Relaxed point defects in V3P2O8 (P4332)

Each is one defect in a periodic cell, named by the atoms that it adds and removes. Nearby atoms may have rearranged, and its site needn't be the most stable one. Unless it was free, the lattice is the bulk crystal's, which may come from another functional.

One V vacancy (O64P16V23, net moment 2.2 μB), relaxed in r2SCAN+U:
103
Lattice="-8.1232 8.1584 0 -8.1232 0 -8.1584 -8.1232 -8.1584 0" pbc="T T T"
P -12.207 -4.049 -8.092
P -12.189 4.104 -8.121
O -15.345 7.226 -7.367
O -15.36 -0.938 -7.341
O -17.195 0.768 -7.283
O -9.047 0.798 -7.298
O -13.113 -3.109 -7.177
V -21.384 -0.919 -7.186
V -13.274 -0.907 -7.168
V -19.29 1.096 -7.23
V -11.172 1.111 -7.214
O -19.512 3.188 -7.17
O -11.352 3.203 -7.176
O -13.096 5.048 -7.204
O -19.216 -1.073 -7.072
O -11.086 -1.078 -7.096
V -15.258 5.049 -7.1
O -17.376 5.318 -7.066
O -15.021 -5.148 -6.996
V -15.291 -3.012 -7.025
O -17.377 -2.827 -7.016
O -21.416 1.18 -6.917
O -13.267 1.163 -6.886
O -15.013 3.012 -6.944
P -10.168 -1.993 -6.168
P -14.196 -6.065 -6.071
P -18.312 -1.983 -6.138
P -14.196 2.106 -6.084
O -11.074 -2.905 -5.319
O -11.089 5.259 -5.294
O -17.482 -1.073 -5.208
O -9.344 -1.079 -5.243
V -17.189 1.051 -5.213
V -9.079 1.067 -5.199
O -15.102 1.223 -5.18
O -6.994 1.249 -5.186
O -13.288 -5.146 -5.136
O -13.26 2.994 -5.11
V -11.114 3.166 -5.061
V -11.122 -4.991 -5.043
O -15.318 -3.239 -4.954
V -13.199 -2.992 -4.997
O -12.98 -0.913 -5.045
O -19.377 0.979 -5.041
O -11.247 0.953 -5.045
V -13.213 5.17 -5.029
O -12.996 7.285 -5.039
O -17.158 3.151 -4.851
O -9.027 3.173 -4.886
O -15.329 4.885 -4.948
P -12.151 0.019 -4.135
P -20.294 0.051 -4.126
P -16.218 4.047 -4.025
P -8.07 4.033 -4.03
O -13.086 0.896 -3.292
O -4.963 0.952 -3.279
O -11.25 -0.825 -3.219
O -7.168 3.116 -3.18
O -11.265 7.36 -3.213
O -8.922 -3.192 -3.103
V -17.263 -1.119 -3.128
V -9.125 -1.09 -3.13
V -15.172 0.907 -3.107
O -15.322 3.103 -3.109
O -8.925 4.966 -3.128
V -7.081 0.981 -3.008
O -17.349 1.061 -3.01
O -9.244 1.083 -3.008
O -11.098 2.799 -2.994
O -11.066 -5.338 -2.949
V -13.185 -5.096 -2.89
O -13.413 -2.99 -2.926
O -15.144 -1.164 -2.88
V -13.161 3 -2.946
O -13.417 5.143 -2.925
O -7.01 -1.17 -2.845
P -10.132 -6.183 -2.069
P -10.151 2 -2.064
P -14.27 -2.088 -1.992
P -6.12 -2.093 -2.007
O -9.227 -5.269 -1.23
O -10.99 1.056 -1.163
O -9.323 2.932 -1.228
O -7.017 -3.009 -1.063
O -5.18 -1.268 -1.109
O -13.312 -1.232 -1.133
V -11.226 -1.058 -1.127
V -3.092 -1.076 -1.128
O -2.827 1.052 -1.148
O -7.046 5.22 -1.077
V -9.179 -3.172 -0.962
O -9.079 -1.008 -0.955
O -7.324 0.825 -0.972
O -15.441 0.878 -0.97
V -9.154 4.927 -1.019
O -9.051 7.176 -0.971
V -7.108 -5.185 -0.934
O -4.893 3.269 -0.896
O -11.241 -3.125 -0.76
O -13.112 3.271 -0.848
O -11.274 4.989 -0.779
P -8.143 -0.034 -0.066
P -8.144 8.111 -0.054
